Relaxed structures from a DFT study of Cd on Ir's site at the coherent twin boundary on (111) in Ir (Fm-3m)

They can include metastable forms and reference structures, such as a clean host or a free molecule. Learned potentials proposed many of the starting structures, and made any amorphous part.

A guest at one site (CdIr191), relaxed in r2SCAN:
192
Lattice="8.1569 -4.7094 0 0 9.4187 0 0 0 35.5277" pbc="T T T"
Ir 5.438 -3.14 2.208
Ir 1.359 -0.784 2.205
Ir 4.079 -0.784 2.205
Ir 6.8 -0.787 2.217
Ir 0 1.569 2.205
Ir 2.719 1.57 2.214
Ir 5.438 1.569 2.205
Ir 1.36 3.925 2.205
Ir 4.078 3.925 2.205
Ir 6.794 3.923 2.217
Ir 0 6.279 2.208
Ir 2.719 6.282 2.217
Ir 6.8 -3.921 4.433
Ir 5.433 -1.57 4.433
Ir 8.148 -1.565 4.42
Ir 1.359 0.784 4.434
Ir 4.079 0.784 4.434
Ir 6.795 0.789 4.433
Ir 2.719 3.14 4.434
Ir 5.447 3.145 4.42
Ir 1.357 5.49 4.433
Ir 4.081 5.49 4.433
Ir 0.005 7.849 4.433
Ir 2.719 7.838 4.42
Ir 6.797 -2.354 6.642
Ir 2.719 -0.026 6.612
Ir 8.156 0 6.642
Ir 1.337 2.368 6.612
Ir 4.101 2.368 6.612
Ir 6.798 2.356 6.642
Ir 5.439 4.709 6.642
Ir 1.36 7.063 6.642
Ir 4.078 7.063 6.642
Ir 0.011 0.006 6.652
Ir 5.427 0.006 6.652
Ir 2.719 4.697 6.652
Ir 5.438 -3.14 8.878
Ir 8.11 -3.146 8.878
Ir 4.107 -0.822 8.878
Ir 6.799 -0.786 8.878
Cd 2.719 1.57 8.878
Ir 5.485 1.563 8.878
Ir 6.795 3.923 8.878
Ir 1.341 3.968 8.878
Ir 4.096 3.968 8.878
Ir 0 6.279 8.878
Ir 2.719 6.281 8.878
Ir 1.331 8.596 8.878
Ir 6.797 -2.354 11.115
Ir 0.011 0.006 11.105
Ir 2.719 -0.026 11.145
Ir 5.427 0.006 11.105
Ir 8.156 0 11.115
Ir 1.337 2.368 11.145
Ir 4.101 2.368 11.145
Ir 6.798 2.356 11.115
Ir 2.719 4.697 11.105
Ir 5.439 4.709 11.115
Ir 1.36 7.063 11.115
Ir 4.078 7.063 11.115
Ir 6.8 -3.921 13.324
Ir 5.433 -1.57 13.324
Ir 8.148 -1.565 13.337
Ir 1.359 0.784 13.323
Ir 4.079 0.784 13.323
Ir 6.795 0.789 13.324
Ir 2.719 3.14 13.323
Ir 5.447 3.145 13.337
Ir 1.357 5.49 13.324
Ir 4.081 5.49 13.324
Ir 0.005 7.849 13.324
Ir 2.719 7.838 13.337
Ir 5.438 -3.14 15.549
Ir 6.8 -0.787 15.54
Ir 2.719 1.57 15.543
Ir 6.794 3.923 15.54
Ir 0 6.279 15.549
Ir 2.719 6.282 15.54
Ir 1.359 -0.784 15.551
Ir 4.079 -0.784 15.551
Ir 0 1.569 15.551
Ir 5.438 1.569 15.551
Ir 1.36 3.925 15.551
Ir 4.078 3.925 15.551
Ir 6.796 -2.354 17.767
Ir 0 0 17.766
Ir 2.719 0 17.766
Ir 5.438 0 17.766
Ir 8.156 0 17.767
Ir 1.36 2.354 17.766
Ir 4.078 2.354 17.766
Ir 6.798 2.355 17.767
Ir 2.719 4.71 17.766
Ir 5.439 4.71 17.767
Ir 1.36 7.063 17.767
Ir 4.078 7.063 17.767
Ir 6.797 -3.924 19.985
Ir 2.719 -1.57 19.985
Ir 5.438 -1.57 19.985
Ir 1.361 0.786 19.987
Ir 4.077 0.786 19.987
Ir 6.798 0.785 19.985
Ir 0 3.139 19.985
Ir 2.719 3.138 19.987
Ir 5.438 3.139 19.985
Ir 1.359 5.494 19.985
Ir 4.079 5.494 19.985
Ir 0 7.849 19.985
Ir 5.438 -3.14 22.208
Ir 1.359 -0.785 22.208
Ir 4.079 -0.785 22.208
Ir 6.797 -0.785 22.206
Ir 0 1.57 22.208
Ir 2.719 1.57 22.207
Ir 5.438 1.57 22.208
Ir 1.359 3.925 22.208
Ir 4.079 3.925 22.208
Ir 6.798 3.925 22.206
Ir 0 6.279 22.208
Ir 2.719 6.279 22.206
Ir 4.078 -2.355 24.415
Ir 6.797 -2.354 24.415
Ir -0.001 0 24.415
Ir 2.719 0.001 24.414
Ir 5.439 0 24.415
Ir 1.36 2.354 24.414
Ir 4.078 2.354 24.414
Ir 6.797 2.355 24.415
Ir 0 4.709 24.415
Ir 2.719 4.71 24.415
Ir 5.438 4.709 24.415
Ir 1.36 7.064 24.415
Ir 6.797 -3.924 26.642
Ir 2.719 -1.57 26.642
Ir 5.438 -1.57 26.642
Ir 1.36 0.785 26.642
Ir 4.078 0.785 26.642
Ir 6.797 0.785 26.642
Ir 0 3.139 26.642
Ir 2.719 3.139 26.642
Ir 5.438 3.139 26.642
Ir 1.359 5.494 26.642
Ir 4.079 5.494 26.642
Ir 0 7.849 26.642
Ir 4.078 -2.355 28.87
Ir 6.797 -2.354 28.87
Ir -0.001 0 28.87
Ir 2.719 0.001 28.871
Ir 5.439 0 28.87
Ir 1.36 2.354 28.871
Ir 4.078 2.354 28.871
Ir 6.797 2.355 28.87
Ir 0 4.709 28.87
Ir 2.719 4.71 28.87
Ir 5.438 4.709 28.87
Ir 1.36 7.064 28.87
Ir 5.438 -3.14 31.076
Ir 1.359 -0.785 31.077
Ir 4.079 -0.785 31.077
Ir 6.797 -0.785 31.079
Ir 0 1.57 31.077
Ir 2.719 1.57 31.078
Ir 5.438 1.57 31.077
Ir 1.359 3.925 31.077
Ir 4.079 3.925 31.077
Ir 6.798 3.925 31.079
Ir 0 6.279 31.076
Ir 2.719 6.279 31.079
Ir 6.797 -3.924 33.3
Ir 2.719 -1.57 33.299
Ir 5.438 -1.57 33.3
Ir 1.361 0.786 33.298
Ir 4.077 0.786 33.298
Ir 6.798 0.785 33.3
Ir 0 3.139 33.299
Ir 2.719 3.138 33.298
Ir 5.438 3.139 33.299
Ir 1.359 5.494 33.3
Ir 4.079 5.494 33.3
Ir 0 7.849 33.3
Ir 6.796 -2.354 35.517
Ir 0 0 35.519
Ir 2.719 0 35.519
Ir 5.438 0 35.519
Ir 8.156 0 35.517
Ir 1.36 2.354 35.519
Ir 4.078 2.354 35.519
Ir 6.798 2.355 35.517
Ir 2.719 4.71 35.519
Ir 5.439 4.71 35.517
Ir 1.36 7.063 35.517
Ir 4.078 7.063 35.517

A guest at one site (CdIr191), relaxed in r2SCAN:
192
Lattice="8.1569 -4.7094 0 0 9.4187 0 0 0 35.5277" pbc="T T T"
Ir 4.081 -2.356 -0.003
Ir 4.076 2.353 -0.003
Ir 0 4.713 -0.003
Ir 5.432 -3.136 2.197
Ir 1.36 -0.785 2.206
Ir 4.076 -0.781 2.21
Ir 6.796 -0.789 2.21
Ir 0 1.57 2.206
Ir 2.725 1.573 2.197
Ir 5.442 1.57 2.21
Ir 1.361 3.921 2.21
Ir 4.081 3.928 2.21
Ir 6.797 3.924 2.206
Ir 0 6.272 2.197
Ir 2.715 6.279 2.21
Ir 6.771 -3.909 4.39
Ir 2.708 -1.564 4.446
Ir 5.435 -1.57 4.434
Ir 1.386 0.8 4.39
Ir 4.08 0.787 4.434
Ir 6.799 0.782 4.434
Ir 0 3.127 4.446
Ir 2.722 3.14 4.434
Ir 5.449 3.146 4.446
Ir 1.358 5.492 4.434
Ir 4.077 5.497 4.434
Ir 0 7.818 4.39
Ir 6.777 -2.321 6.65
Ir 2.758 0.001 6.65
Ir 5.438 0 6.644
Ir 6.779 2.32 6.65
Ir 1.38 2.388 6.65
Ir 2.719 4.709 6.644
Ir 5.399 4.71 6.65
Ir 1.378 7.03 6.65
Ir 4.078 -2.354 6.651
Cd 0 0 6.656
Ir 4.079 2.355 6.651
Ir 0 4.709 6.651
Ir 5.449 -3.146 8.875
Ir 1.387 -0.801 8.927
Ir 4.079 -0.783 8.883
Ir 6.796 -0.785 8.883
Ir 0 1.601 8.927
Ir 2.708 1.564 8.875
Ir 5.439 1.569 8.883
Ir 1.361 3.924 8.883
Ir 4.078 3.926 8.883
Ir 6.77 3.909 8.927
Ir 0 6.292 8.875
Ir 2.718 6.278 8.883
Ir 4.08 -2.356 11.116
Ir 6.793 -2.352 11.122
Ir 0 0 11.097
Ir 2.723 0.003 11.122
Ir 5.438 0 11.116
Ir 6.798 2.35 11.122
Ir 1.364 2.357 11.122
Ir 4.077 2.354 11.116
Ir 0 4.711 11.116
Ir 2.719 4.709 11.116
Ir 5.434 4.712 11.122
Ir 1.359 7.059 11.122
Ir 6.798 -3.925 13.324
Ir 2.721 -1.571 13.327
Ir 5.438 -1.57 13.324
Ir 1.359 0.784 13.324
Ir 4.078 0.785 13.324
Ir 6.797 0.785 13.324
Ir 0 3.141 13.327
Ir 2.719 3.14 13.324
Ir 5.436 3.139 13.327
Ir 1.359 5.494 13.324
Ir 4.078 5.494 13.324
Ir 0 7.85 13.324
Ir 5.437 -3.139 15.547
Ir 1.359 -0.785 15.546
Ir 4.078 -0.784 15.548
Ir 6.797 -0.786 15.548
Ir 0 1.569 15.546
Ir 2.72 1.57 15.547
Ir 5.439 1.569 15.548
Ir 1.36 3.924 15.548
Ir 4.079 3.926 15.548
Ir 6.798 3.925 15.546
Ir 0 6.278 15.547
Ir 2.718 6.279 15.548
Ir 4.079 -2.355 17.764
Ir 6.798 -2.355 17.766
Ir 0 0 17.766
Ir 2.719 0 17.766
Ir 5.438 0 17.765
Ir 1.359 2.354 17.766
Ir 4.078 2.354 17.764
Ir 6.798 2.355 17.766
Ir 0 4.71 17.764
Ir 2.719 4.709 17.765
Ir 5.438 4.709 17.766
Ir 1.359 7.064 17.766
Ir 6.797 -3.924 19.984
Ir 2.719 -1.57 19.984
Ir 5.438 -1.569 19.984
Ir 1.36 0.785 19.984
Ir 4.079 0.785 19.984
Ir 6.797 0.785 19.984
Ir 0 3.14 19.984
Ir 2.719 3.14 19.984
Ir 5.438 3.14 19.984
Ir 1.36 5.494 19.984
Ir 4.078 5.494 19.984
Ir 0 7.849 19.984
Ir 5.438 -3.14 22.206
Ir 1.359 -0.785 22.206
Ir 4.079 -0.785 22.206
Ir 6.797 -0.785 22.206
Ir 0 1.57 22.206
Ir 2.719 1.57 22.206
Ir 5.438 1.57 22.206
Ir 1.359 3.925 22.206
Ir 4.078 3.924 22.206
Ir 6.798 3.925 22.206
Ir 0 6.279 22.206
Ir 2.719 6.279 22.206
Ir 4.078 -2.355 24.413
Ir 6.797 -2.354 24.413
Ir 0 0 24.413
Ir 2.719 0 24.413
Ir 5.438 0 24.413
Ir 1.36 2.355 24.413
Ir 4.079 2.355 24.413
Ir 6.797 2.355 24.413
Ir 0 4.709 24.413
Ir 2.719 4.709 24.413
Ir 5.438 4.709 24.413
Ir 1.36 7.064 24.413
Ir 6.798 -3.925 26.641
Ir 2.719 -1.57 26.64
Ir 5.438 -1.57 26.641
Ir 1.359 0.785 26.641
Ir 4.078 0.785 26.641
Ir 6.797 0.785 26.641
Ir 0 3.14 26.64
Ir 2.719 3.139 26.641
Ir 5.438 3.139 26.64
Ir 1.359 5.494 26.641
Ir 4.079 5.494 26.641
Ir 0 7.849 26.641
Ir 4.078 -2.354 28.87
Ir 6.797 -2.354 28.868
Ir 0 0 28.87
Ir 2.719 0 28.868
Ir 5.438 0 28.868
Ir 1.36 2.355 28.868
Ir 4.079 2.355 28.87
Ir 6.797 2.354 28.868
Ir 0 4.709 28.87
Ir 2.719 4.709 28.868
Ir 5.437 4.709 28.868
Ir 1.36 7.064 28.868
Ir 5.438 -3.14 31.076
Ir 1.359 -0.784 31.073
Ir 4.078 -0.785 31.077
Ir 6.797 -0.785 31.077
Ir 0 1.569 31.073
Ir 2.719 1.57 31.076
Ir 5.438 1.57 31.077
Ir 1.36 3.924 31.077
Ir 4.078 3.925 31.077
Ir 6.798 3.925 31.073
Ir 0 6.279 31.076
Ir 2.719 6.279 31.077
Ir 6.798 -3.925 33.298
Ir 2.719 -1.57 33.297
Ir 5.437 -1.569 33.297
Ir 1.359 0.785 33.298
Ir 4.079 0.786 33.297
Ir 6.798 0.784 33.297
Ir 0 3.139 33.297
Ir 2.72 3.14 33.297
Ir 5.438 3.14 33.297
Ir 1.359 5.493 33.297
Ir 4.078 5.495 33.297
Ir 0 7.849 33.298
Ir 6.798 -2.354 35.512
Ir 0 0 35.518
Ir 2.72 -0.001 35.512
Ir 5.438 0 35.516
Ir 1.359 2.356 35.512
Ir 6.796 2.355 35.512
Ir 2.719 4.709 35.516
Ir 5.437 4.708 35.512
Ir 1.361 7.064 35.512

A guest at one site (CdIr191), relaxed in r2SCAN:
192
Lattice="8.1569 -4.7094 0 0 9.4187 0 0 0 35.5277" pbc="T T T"
Ir 5.437 -3.137 2.212
Ir 8.132 -3.125 2.167
Ir 4.068 -0.779 2.221
Ir 6.795 -0.786 2.212
Ir 2.744 1.584 2.167
Ir 5.438 1.572 2.212
Ir 1.359 3.913 2.221
Ir 4.081 3.924 2.212
Ir 6.807 3.93 2.221
Ir 0.002 6.278 2.212
Ir 2.717 6.278 2.212
Ir 1.359 8.605 2.167
Ir 5.437 -1.569 4.441
Ir 8.136 -1.535 4.44
Cd 1.359 0.785 4.43
Ir 4.119 0.785 4.44
Ir 6.797 0.785 4.441
Ir 5.439 3.14 4.441
Ir 8.137 3.104 4.44
Ir 2.74 3.175 4.44
Ir 1.359 5.493 4.441
Ir 4.078 5.494 4.441
Ir 6.757 5.495 4.44
Ir 2.739 7.814 4.44
Ir 6.807 -2.36 6.643
Ir 4.069 2.349 6.643
Ir 1.359 7.075 6.643
Ir 4.081 -2.354 6.654
Ir 2.739 -0.012 6.698
Ir 5.439 -0.002 6.654
Ir 1.359 2.378 6.698
Ir 6.795 2.355 6.654
Ir 0.002 4.711 6.654
Ir 2.717 4.711 6.654
Ir 5.437 4.707 6.654
Ir 8.137 4.698 6.698
Ir 8.153 -3.137 8.892
Ir 4.081 -0.786 8.9
Ir 6.802 -0.784 8.883
Ir 2.723 1.572 8.892
Ir 5.436 1.566 8.883
Ir 8.154 1.573 8.883
Ir 1.359 3.928 8.9
Ir 4.074 3.925 8.883
Ir 6.795 3.923 8.9
Ir 2.722 6.283 8.883
Ir 5.44 6.275 8.883
Ir 1.359 8.629 8.892
Ir 4.081 -2.354 11.114
Ir 6.797 -2.355 11.115
Ir -0.001 0 11.119
Ir 2.72 0 11.119
Ir 5.439 -0.002 11.114
Ir 1.359 2.355 11.119
Ir 4.079 2.355 11.115
Ir 6.795 2.355 11.114
Ir 0.002 4.711 11.114
Ir 2.717 4.711 11.114
Ir 5.437 4.707 11.114
Ir 1.359 7.064 11.115
Ir 6.797 -3.924 13.324
Ir 2.719 -1.571 13.324
Ir 5.438 -1.57 13.323
Ir 1.359 0.785 13.323
Ir 4.079 0.785 13.324
Ir 6.797 0.785 13.322
Ir -0.001 3.14 13.324
Ir 2.72 3.14 13.324
Ir 5.438 3.14 13.323
Ir 1.359 5.494 13.323
Ir 4.078 5.494 13.322
Ir 0 7.848 13.324
Ir 5.439 -3.139 15.545
Ir 1.359 -0.785 15.545
Ir 4.079 -0.785 15.545
Ir 6.797 -0.786 15.545
Ir 0 1.57 15.545
Ir 2.719 1.57 15.545
Ir 5.437 1.57 15.545
Ir 1.359 3.925 15.545
Ir 4.078 3.924 15.545
Ir 6.797 3.924 15.545
Ir 0.001 6.28 15.545
Ir 2.718 6.28 15.545
Ir 4.079 -2.355 17.764
Ir 6.797 -2.355 17.763
Ir 0 0 17.764
Ir 2.719 0 17.764
Ir 5.438 0 17.764
Ir 1.359 2.355 17.764
Ir 4.079 2.355 17.763
Ir 6.797 2.355 17.764
Ir 0 4.71 17.764
Ir 2.719 4.71 17.764
Ir 5.438 4.709 17.764
Ir 1.359 7.064 17.763
Ir 6.798 -3.924 19.982
Ir 2.719 -1.57 19.982
Ir 5.438 -1.57 19.983
Ir 1.359 0.785 19.983
Ir 4.078 0.785 19.982
Ir 6.797 0.785 19.982
Ir 0 3.139 19.982
Ir 2.719 3.139 19.982
Ir 5.438 3.14 19.983
Ir 1.359 5.494 19.983
Ir 4.078 5.494 19.982
Ir 0 7.849 19.982
Ir 5.438 -3.14 22.204
Ir 1.359 -0.785 22.204
Ir 4.079 -0.785 22.204
Ir 6.797 -0.785 22.204
Ir 0 1.57 22.204
Ir 2.719 1.57 22.204
Ir 5.438 1.57 22.204
Ir 1.359 3.925 22.204
Ir 4.079 3.925 22.204
Ir 6.797 3.924 22.204
Ir 0 6.279 22.204
Ir 2.719 6.279 22.204
Ir 4.078 -2.355 24.411
Ir 6.797 -2.354 24.411
Ir 0 0 24.411
Ir 2.719 0 24.411
Ir 5.438 0 24.411
Ir 1.359 2.354 24.411
Ir 4.079 2.355 24.411
Ir 6.797 2.355 24.411
Ir 0 4.709 24.411
Ir 2.719 4.709 24.411
Ir 5.438 4.709 24.411
Ir 1.359 7.064 24.411
Ir 6.797 -3.924 26.638
Ir 2.719 -1.57 26.638
Ir 5.437 -1.569 26.641
Ir 1.359 0.785 26.64
Ir 4.079 0.785 26.638
Ir 6.797 0.785 26.638
Ir 0 3.14 26.638
Ir 2.719 3.14 26.638
Ir 5.438 3.14 26.641
Ir 1.359 5.494 26.641
Ir 4.078 5.494 26.638
Ir 0 7.849 26.638
Ir 4.079 -2.355 28.868
Ir 6.797 -2.355 28.867
Ir 0.001 0.001 28.865
Ir 2.718 0.001 28.865
Ir 5.438 0 28.868
Ir 1.359 2.354 28.865
Ir 4.078 2.355 28.867
Ir 6.797 2.355 28.868
Ir 0 4.709 28.868
Ir 2.719 4.709 28.868
Ir 5.438 4.709 28.868
Ir 1.359 7.064 28.867
Ir 5.437 -3.139 31.074
Ir 1.359 -0.785 31.074
Ir 4.078 -0.785 31.074
Ir 6.796 -0.784 31.074
Ir 0 1.57 31.074
Ir 2.719 1.57 31.074
Ir 5.439 1.571 31.074
Ir 1.359 3.924 31.074
Ir 4.08 3.925 31.074
Ir 6.798 3.925 31.074
Ir 0 6.278 31.074
Ir 2.719 6.278 31.074
Ir 6.797 -3.925 33.292
Ir 2.72 -1.57 33.292
Ir 5.441 -1.571 33.304
Ir 1.359 0.785 33.298
Ir 4.079 0.784 33.292
Ir 6.797 0.785 33.297
Ir 0 3.14 33.292
Ir 2.719 3.14 33.292
Ir 5.435 3.138 33.304
Ir 1.359 5.497 33.304
Ir 4.078 5.494 33.297
Ir -0.001 7.849 33.292
Ir 6.79 -2.351 35.504
Ir 2.72 -0.001 35.513
Ir 5.436 0.003 35.519
Ir 8.155 -0.003 35.519
Ir 1.359 2.356 35.513
Ir 4.085 2.359 35.504
Ir 6.801 2.355 35.519
Ir 2.721 4.706 35.519
Ir 5.44 4.713 35.519
Ir 8.156 4.709 35.513
Ir 1.359 7.056 35.504
Ir 4.075 7.064 35.519

A guest at one site (CdIr191), relaxed in r2SCAN:
192
Lattice="8.1569 -4.7094 0 0 9.4187 0 0 0 35.5277" pbc="T T T"
Ir 0.011 0.006 0.002
Ir 5.427 0.006 0.002
Ir 2.719 4.697 0.002
Ir 5.438 -3.14 2.216
Ir 8.115 -3.14 2.217
Ir 4.1 -0.821 2.217
Ir 6.798 -0.785 2.217
Cd 2.719 1.57 2.219
Ir 5.48 1.569 2.217
Ir 6.797 3.924 2.217
Ir 1.339 3.961 2.217
Ir 4.099 3.961 2.217
Ir 0 6.279 2.216
Ir 2.719 6.28 2.217
Ir 1.338 8.598 2.217
Ir 2.719 -1.558 4.435
Ir 5.44 -1.569 4.446
Ir 6.798 0.782 4.446
Ir 0.011 3.133 4.435
Ir 5.427 3.133 4.435
Ir 8.155 3.141 4.446
Ir 1.361 5.496 4.446
Ir 4.076 5.496 4.446
Ir 6.797 5.492 4.446
Ir 1.334 0.77 4.488
Ir 4.104 0.77 4.488
Ir 2.719 3.169 4.488
Ir 4.08 -2.351 6.654
Ir 6.8 -2.358 6.654
Ir 2.719 -0.001 6.66
Ir 5.447 -0.005 6.669
Ir 1.359 2.355 6.66
Ir 4.079 2.355 6.66
Ir 6.795 2.351 6.654
Ir 0.004 4.709 6.654
Ir 2.719 4.72 6.669
Ir 5.434 4.709 6.654
Ir 8.148 4.704 6.669
Ir 1.358 7.068 6.654
Ir 5.438 -3.14 8.886
Ir 1.359 -0.785 8.89
Ir 4.079 -0.785 8.89
Ir 6.795 -0.783 8.878
Ir 0 1.57 8.89
Ir 2.719 1.57 8.882
Ir 5.438 1.57 8.89
Ir 1.36 3.925 8.89
Ir 4.078 3.925 8.89
Ir 6.8 3.926 8.878
Ir 0 6.279 8.886
Ir 2.719 6.276 8.878
Ir 6.796 -2.353 11.113
Ir 0 0 11.116
Ir 2.719 0 11.114
Ir 5.438 0 11.116
Ir 8.155 0 11.113
Ir 1.359 2.355 11.114
Ir 4.079 2.355 11.114
Ir 6.798 2.356 11.113
Ir 2.719 4.71 11.116
Ir 5.44 4.71 11.113
Ir 1.36 7.062 11.113
Ir 4.078 7.062 11.113
Ir 6.797 -3.925 13.322
Ir 2.719 -1.57 13.321
Ir 5.438 -1.57 13.322
Ir 1.359 0.785 13.322
Ir 4.079 0.785 13.322
Ir 6.798 0.785 13.322
Ir 0 3.14 13.321
Ir 2.719 3.14 13.322
Ir 5.438 3.14 13.321
Ir 1.36 5.495 13.322
Ir 4.078 5.495 13.322
Ir 0 7.849 13.322
Ir 5.438 -3.14 15.544
Ir 1.36 -0.785 15.544
Ir 4.078 -0.785 15.544
Ir 6.797 -0.785 15.541
Ir 0 1.57 15.544
Ir 2.719 1.57 15.543
Ir 5.438 1.57 15.544
Ir 1.359 3.924 15.544
Ir 4.079 3.924 15.544
Ir 6.798 3.925 15.541
Ir 0 6.279 15.544
Ir 2.719 6.279 15.541
Ir 4.078 -2.355 17.762
Ir 6.798 -2.354 17.762
Ir 0 0 17.762
Ir 2.719 0 17.762
Ir 5.438 0 17.762
Ir 1.36 2.355 17.762
Ir 4.078 2.355 17.762
Ir 6.797 2.355 17.762
Ir 0 4.709 17.762
Ir 2.719 4.709 17.762
Ir 5.438 4.709 17.762
Ir 1.36 7.064 17.762
Ir 6.797 -3.925 19.981
Ir 2.719 -1.57 19.981
Ir 5.438 -1.57 19.981
Ir 1.359 0.785 19.981
Ir 4.079 0.785 19.981
Ir 6.797 0.784 19.981
Ir 0 3.14 19.981
Ir 2.719 3.14 19.981
Ir 5.438 3.14 19.981
Ir 1.36 5.495 19.981
Ir 4.078 5.495 19.981
Ir 0 7.849 19.981
Ir 5.438 -3.14 22.203
Ir 1.36 -0.785 22.203
Ir 4.078 -0.785 22.203
Ir 6.797 -0.785 22.202
Ir 0 1.57 22.203
Ir 2.719 1.57 22.201
Ir 5.438 1.57 22.203
Ir 1.359 3.924 22.203
Ir 4.079 3.924 22.203
Ir 6.797 3.924 22.202
Ir 0 6.279 22.203
Ir 2.719 6.279 22.202
Ir 4.078 -2.355 24.41
Ir 6.797 -2.355 24.41
Ir 0 0 24.41
Ir 2.719 0 24.409
Ir 5.438 0 24.41
Ir 1.36 2.355 24.409
Ir 4.078 2.355 24.409
Ir 6.798 2.355 24.41
Ir 0 4.709 24.41
Ir 2.719 4.71 24.41
Ir 5.438 4.709 24.41
Ir 1.359 7.064 24.41
Ir 6.797 -3.924 26.638
Ir 2.719 -1.569 26.638
Ir 5.437 -1.57 26.638
Ir 1.36 0.785 26.635
Ir 4.078 0.785 26.635
Ir 6.798 0.785 26.638
Ir 0.001 3.139 26.638
Ir 2.719 3.139 26.635
Ir 5.437 3.139 26.638
Ir 1.359 5.494 26.638
Ir 4.079 5.494 26.638
Ir 0 7.849 26.638
Ir 6.796 -2.354 28.865
Ir 0 0 28.866
Ir 2.719 0 28.865
Ir 5.438 0 28.866
Ir 8.156 0.001 28.865
Ir 1.36 2.354 28.865
Ir 4.078 2.354 28.865
Ir 6.798 2.355 28.865
Ir 2.719 4.71 28.866
Ir 5.439 4.71 28.865
Ir 1.36 7.063 28.865
Ir 4.078 7.063 28.865
Ir 5.438 -3.14 31.073
Ir 1.359 -0.785 31.069
Ir 4.079 -0.785 31.069
Ir 6.8 -0.787 31.081
Ir 0 1.569 31.069
Ir 2.719 1.57 31.075
Ir 5.438 1.569 31.069
Ir 1.36 3.925 31.069
Ir 4.078 3.925 31.069
Ir 6.794 3.923 31.081
Ir 0 6.279 31.073
Ir 2.719 6.283 31.081
Ir 6.8 -3.921 33.298
Ir 5.434 -1.57 33.298
Ir 8.151 -1.566 33.284
Ir 1.359 0.784 33.294
Ir 4.079 0.784 33.294
Ir 6.795 0.789 33.298
Ir 2.719 3.141 33.294
Ir 5.444 3.143 33.284
Ir 1.357 5.49 33.298
Ir 4.08 5.49 33.298
Ir 0.004 7.849 33.298
Ir 2.719 7.842 33.284
Ir 6.797 -2.352 35.519
Ir 2.719 -0.028 35.476
Ir 8.154 -0.001 35.519
Ir 1.335 2.369 35.476
Ir 4.102 2.369 35.476
Ir 6.798 2.357 35.519
Ir 5.44 4.709 35.519
Ir 1.361 7.062 35.519
Ir 4.077 7.062 35.519
